Relaxed structures: amorphous C81B19 at 2.933 g/cm³

A learned potential made each cell by melting and quenching, and DFT then relaxed it at 0 K.

A cell of the glass, at a fixed density (B20C84), relaxed in r2SCAN+rVV10:
104
Lattice="8.852 0 0 0 8.852 0 0 0 8.852" pbc="T T T"
C 2.446 7.884 0.033
C 4.087 3.147 0.081
B 6.761 3.878 0.199
C 8.105 3.014 0.294
C 3.043 4.205 0.444
C 6.396 5.6 0.556
C 1.054 7.645 0.557
C 0.331 3.943 0.693
C 4.91 8.527 0.654
C 5.422 1.1 0.853
C 1.746 3.428 0.899
C 1.788 1.897 0.977
C 0.519 6.303 1.042
C 3.113 1.199 1.063
B 8.125 1.719 1.101
C 3.419 8.532 1.121
C 4.315 2.051 1.241
C 7.363 7.756 1.182
C 6.739 1.232 1.398
C 0.65 1.242 1.749
B 2.848 5.186 1.683
B 6.692 6.353 1.837
B 0.939 8.52 1.844
B 6.204 8.599 1.756
C 0.95 4.127 2.019
C 1.4 5.562 2.004
C 8.21 6.787 1.971
B 4.595 2.801 2.625
C 3.942 5.557 2.558
C 3.311 7.968 2.634
C 7.01 1.999 2.66
C 4.316 6.814 2.823
B 4.693 4.385 2.999
C 5.787 6.908 3.079
C 1.828 7.706 3.098
C 0.56 1.792 3.182
C 6.004 2.713 3.201
C 0.586 3.482 3.3
C 1.29 6.282 3.304
C 6.15 8.364 3.3
C 8.626 6.63 3.48
C 3.738 0.166 3.58
C 7.985 1.386 3.646
C 5.064 0.241 3.914
B 3.684 2.608 4.048
C 8.288 4.201 3.998
C 7.874 5.54 4.142
B 1.089 8.533 4.146
C 7.403 8.805 4.109
C 1.456 1.169 4.342
C 2.965 1.237 4.291
B 6.282 5.96 4.302
C 5.532 4.638 4.382
C 8.551 7.839 4.438
C 6.21 3.327 4.535
C 1.408 4.059 4.481
C 1.701 5.394 4.475
C 8.163 2.045 4.969
C 7.629 3.386 4.973
C 4.33 4.639 5.087
C 5.376 0.904 5.166
B 3.795 0.481 5.449
B 5.299 2.441 5.42
C 3.941 3.32 5.448
C 6.742 0.261 5.509
C 0.769 1.923 5.479
C 3.693 5.831 5.565
B 7.554 5.929 5.734
C 2.334 5.96 5.667
C 5.919 6.802 5.676
C 1.403 3.284 5.794
C 8.287 7.297 5.901
C 7.617 1.258 6.126
C 4.638 6.714 6.144
C 6.827 7.825 6.303
B 2.831 3.051 6.463
B 7.728 3.785 6.493
C 0.212 1.259 6.765
C 3.564 0.051 6.945
C 0.548 3.928 6.87
C 0.558 7.472 6.885
C 7.01 2.245 6.977
C 7.025 5.059 7.014
C 1.686 6.371 6.968
C 0.885 0.045 7.294
B 4.391 1.376 7.333
C 4.1 7.515 7.27
C 5.72 2.277 7.432
C 0.866 5.135 7.518
B 5.577 4.884 7.582
B 8.571 2.628 7.655
C 2.277 0.176 7.841
C 3.283 2.391 7.813
C 6.563 7.883 7.768
C 2.895 6.758 7.955
C 5.4 3.473 8.259
C 5.217 7.529 8.331
C 0.157 8.009 8.26
C 7.46 5.346 8.439
C 2.442 1.44 8.571
C 7.61 7.971 8.637
B 3.577 5.544 8.673
C 5.118 5.957 8.676
C 0.106 5.286 8.814

A cell of the glass, at a fixed density (B20C83), relaxed in r2SCAN+rVV10:
103
Lattice="8.8229 0 0 0 8.8229 0 0 0 8.8229" pbc="T T T"
C 4.509 0.482 0.071
C 0.013 4.324 0.222
B 0.516 6.766 0.211
C 1.264 0.714 0.266
C 7.941 7.432 0.359
C 5.76 8.667 0.381
C 4.656 4.626 0.494
C 3.356 8.447 0.532
B 5.514 7.177 0.599
C 7.016 1.81 0.677
C 0.932 3.203 0.731
B 2.27 4.067 0.899
C 7.283 4.18 0.859
C 6.874 6.572 0.928
C 3.858 7.046 0.902
C 0.665 5.564 1.149
C 6.432 0.713 1.498
C 0.884 0.409 1.589
C 7.494 2.879 1.665
C 8.714 8.031 1.666
C 7.127 5.425 1.788
B 2.593 0.051 1.931
C 2.068 5.259 1.902
C 0.111 2.907 2.049
C 3.178 6.384 2.102
B 4.634 4.655 2.151
C 8.526 5.523 2.337
C 4.14 2.19 2.546
B 7.444 8.652 2.532
C 0.554 1.565 2.599
B 5.579 1.552 2.584
C 3.027 1.346 2.675
B 0.244 6.954 2.664
C 3.747 3.498 2.824
C 6.003 5.205 2.874
C 2.673 7.616 2.957
C 6.711 2.582 3.057
C 0.189 4.281 3.096
C 1.855 1.951 3.347
C 1.629 4.715 3.336
C 6.191 7.873 3.329
C 8.405 0.744 3.507
C 5.312 0.102 3.704
C 2.457 3.471 3.677
B 6.676 4.008 3.702
C 5.601 6.516 3.701
B 3.953 6.568 3.666
C 1.344 7.308 3.682
B 3.743 8.735 3.746
C 7.486 1.73 4.178
C 8.151 4.101 4.367
C 1.728 5.896 4.43
C 0.751 8.693 4.393
C 1.664 1.097 4.598
B 6.217 0.994 4.754
C 3.134 6.116 4.945
C 3.091 0.807 4.969
C 8.241 2.716 5.098
C 3.756 2.162 5.232
C 2.947 3.402 5.164
C 5.954 6.23 5.299
C 8.338 5.244 5.432
C 7.45 6.397 5.358
B 0.801 2.146 5.564
C 5.001 2.32 5.716
C 5.816 3.57 5.716
B 3.655 4.796 5.729
C 5.257 4.848 5.674
C 0.958 5.656 5.723
C 0.384 8.241 5.841
C 7.858 7.648 5.868
C 2.847 7.157 6.108
C 3.36 8.626 6.139
C 5.752 1.154 6.269
C 1.812 3.111 6.257
B 7.23 3.064 6.271
C 1.301 7.074 6.399
C 5.648 7.26 6.541
B 4.858 8.672 6.465
C 0.756 0.615 6.678
C 1.441 4.54 6.777
C 7.836 4.708 6.834
C 6.935 7.893 6.846
B 2.327 0.638 7.051
C 6.681 1.934 7.256
C 2.857 4.953 7.279
C 2.351 2.2 7.466
B 6.376 4.93 7.5
C 2.897 6.414 7.543
C 0.146 4.526 7.611
C 5.536 6.282 7.663
C 0.175 1.251 7.807
C 1.61 7.159 7.968
C 7.634 1.206 8.204
C 3.502 2.678 8.207
B 7.142 8.515 8.273
C 2.14 8.558 8.385
C 1.219 2.074 8.546
C 4.545 1.867 8.625
C 5.917 2.48 8.556
C 3.416 4.061 8.583
B 4.369 6.061 8.625
C 6.019 4.009 8.743

A cell of the glass, at a fixed density (B20C83), relaxed in r2SCAN+rVV10:
103
Lattice="8.8229 0 0 0 8.8229 0 0 0 8.8229" pbc="T T T"
C 5.976 8.749 0.01
C 5.875 6.108 0.134
C 2.653 6.279 0.061
C 3.162 8.493 0.328
C 0.793 1.978 0.447
C 0.507 4.484 0.529
C 0.301 6.935 0.542
C 8.761 0.615 0.64
C 7.234 3.388 0.555
C 5.022 2.247 0.907
C 4.21 3.459 0.94
B 2.01 3.989 1.131
B 3.695 7.515 1.38
B 7.446 4.699 1.47
C 6.366 5.849 1.513
C 2.516 6.452 1.489
B 6.113 8.599 1.528
C 6.373 2.487 1.588
C 1.408 2.611 1.71
C 1.024 6.953 1.867
B 4.216 4.559 2.014
B 8.001 0.464 2.062
C 4.039 2.196 2.087
C 0.035 4.62 2.064
C 2.746 5.109 2.147
C 6.408 7.173 2.184
C 4.934 7.735 2.246
C 6.674 1.132 2.282
B 2.543 1.746 2.276
B 0.834 8.308 2.704
C 0.556 3.383 2.815
C 5.55 4.804 2.77
C 0.618 5.841 2.796
C 2.023 0.493 2.982
C 6.046 3.327 2.958
C 4.883 2.334 3.371
C 7.292 7.239 3.431
C 8.295 8.446 3.436
C 2.017 5.272 3.476
C 4.241 7.973 3.53
C 5.933 1.153 3.63
C 8.29 6.136 3.669
C 2.888 8.445 3.709
C 1.585 3.923 3.854
C 2.448 2.776 4.135
C 8.505 3.093 4.074
C 7.052 3.179 4.118
B 5.406 5.504 4.169
B 1.663 1.468 4.301
C 5.404 8.746 4.33
C 3.895 2.618 4.544
B 4.33 6.81 4.582
C 6.301 7.394 4.551
C 8.145 0.406 4.655
B 6.924 1.669 4.816
C 8.362 5.454 4.833
C 2.763 5.829 4.758
B 0.038 1.709 4.968
C 0.343 4.233 4.987
C 2.311 8.272 5.004
B 6.71 3.9 5.456
C 5.414 4.701 5.503
C 4.683 0.213 5.576
C 3.755 1.38 5.635
C 4.203 3.722 5.576
C 2.284 0.723 5.683
C 2.143 6.967 5.658
C 3.094 4.756 5.807
C 6.837 7.289 5.946
B 7.647 8.587 5.975
B 8.081 6.324 6.079
C 4.441 7.652 6.074
C 6.601 1.793 6.43
C 0.583 4.23 6.529
C 0.859 6.996 6.526
C 0.119 1.715 6.613
B 2.055 3.951 6.624
C 4.042 2.654 6.694
C 3.253 7.07 6.724
C 7.124 3.274 6.84
C 5.245 5.534 6.772
C 5.626 7.03 6.799
C 3.693 5.6 6.945
C 1.428 0.852 6.968
C 7.704 0.911 7.025
B 5.231 1.819 7.171
C 8.614 3.11 7.211
C 0.254 5.684 7.154
C 1.047 8.214 7.461
C 2.794 2.938 7.564
C 5.881 5.027 8.004
C 2.142 1.661 8.112
C 6.55 3.851 8.097
B 2.568 7.559 8.051
C 3.216 5.218 8.283
C 5.759 7.343 8.279
B 7.451 0.46 8.432
C 4.93 1.187 8.577
C 0.32 5.715 8.625
C 3.388 0.869 8.657
C 0.34 8.194 8.743
C 8.721 3.157 8.768
C 3.107 3.829 8.79

A cell of the glass, at a fixed density (B18C79), relaxed in r2SCAN+rVV10:
97
Lattice="8.6507 0 0 0 8.6507 0 0 0 8.6507" pbc="T T T"
B 2.371 0.908 0.279
B 4.951 0.891 0.262
B 4.658 3.65 0.259
C 2.502 5.04 0.386
C 7.47 1.716 0.502
B 3.384 7.563 0.77
C 0.055 5.189 0.89
B 6.345 5.276 0.926
C 3.621 0.646 1.029
C 6.359 0.939 1.026
C 0.149 3.683 0.989
C 6.046 3.716 0.952
C 6.489 8.055 1.007
C 1.151 1.364 1.148
C 7.464 3.034 1.058
C 1.406 5.724 1.13
C 3.586 4.379 1.218
C 7.91 7.406 1.2
C 7.607 5.931 1.623
B 1.166 2.921 1.936
C 4.133 6.983 1.942
B 4.367 5.404 2.144
C 6.412 3.035 2.215
C 1.416 6.74 2.184
B 5.49 7.712 2.218
C 0.329 7.79 2.181
C 2.681 3.631 2.301
C 6.09 1.577 2.427
C 0.912 0.481 2.475
C 3.369 0.977 2.503
C 2.707 7.225 2.771
B 4.691 1.414 3.117
C 3.274 2.42 3.052
C 7.845 5.889 3.124
C 2.354 0.101 3.165
C 5.28 5.043 3.311
C 0.373 6.761 3.305
C 7.036 0.837 3.432
C 6.356 3.933 3.415
C 2.537 4.688 3.417
C 6.379 8.072 3.445
B 8.536 1.358 3.453
C 0.201 3.002 3.468
C 2.808 6.044 3.684
B 7.834 4.424 3.809
C 6.865 6.762 4.013
B 4.377 2.545 4.432
C 5.315 3.746 4.416
B 5.499 6.059 4.543
C 6.192 0.404 4.608
C 4.832 0.954 4.605
C 2.836 2.651 4.563
C 2.371 0.287 4.702
C 2.341 4.051 4.743
B 0.667 3.797 4.84
C 0.458 7.077 4.787
C 0.423 2.117 4.862
C 3.221 6.191 5.035
C 3.804 0.074 5.198
C 1.903 1.711 5.225
C 4.292 7.17 5.241
C 7.602 7.158 5.237
C 8.108 4.665 5.41
B 1.419 8 5.443
C 5.548 4.705 5.553
C 3.15 4.958 5.658
C 8.455 6.099 5.807
C 6.903 8.415 5.814
C 6.858 4.236 6.249
C 8.077 2.014 6.27
C 7.872 0.591 6.488
C 6.718 2.748 6.499
C 4.331 4.673 6.548
C 4.554 7.382 6.711
C 3.795 0.169 6.774
C 1.957 1.931 6.808
C 5.46 2.261 6.906
C 1.391 8.228 7.015
C 5.866 8.175 7.033
C 5.066 0.846 7.343
C 0.263 6.193 7.273
C 2.429 0.587 7.397
C 0.493 2.337 7.399
C 2.821 3.042 7.416
C 4.334 3.305 7.356
B 4.71 5.965 7.371
C 8.628 0.088 7.612
B 7.009 4.964 7.607
C 1.491 6.87 7.597
C 8.484 4.999 8.035
C 0.621 3.669 8.106
C 2.056 3.956 8.086
C 6.469 7.426 8.201
B 8.069 7.423 8.242
C 5.936 5.999 8.276
C 0.07 1.319 8.506
C 2.452 6.551 8.578
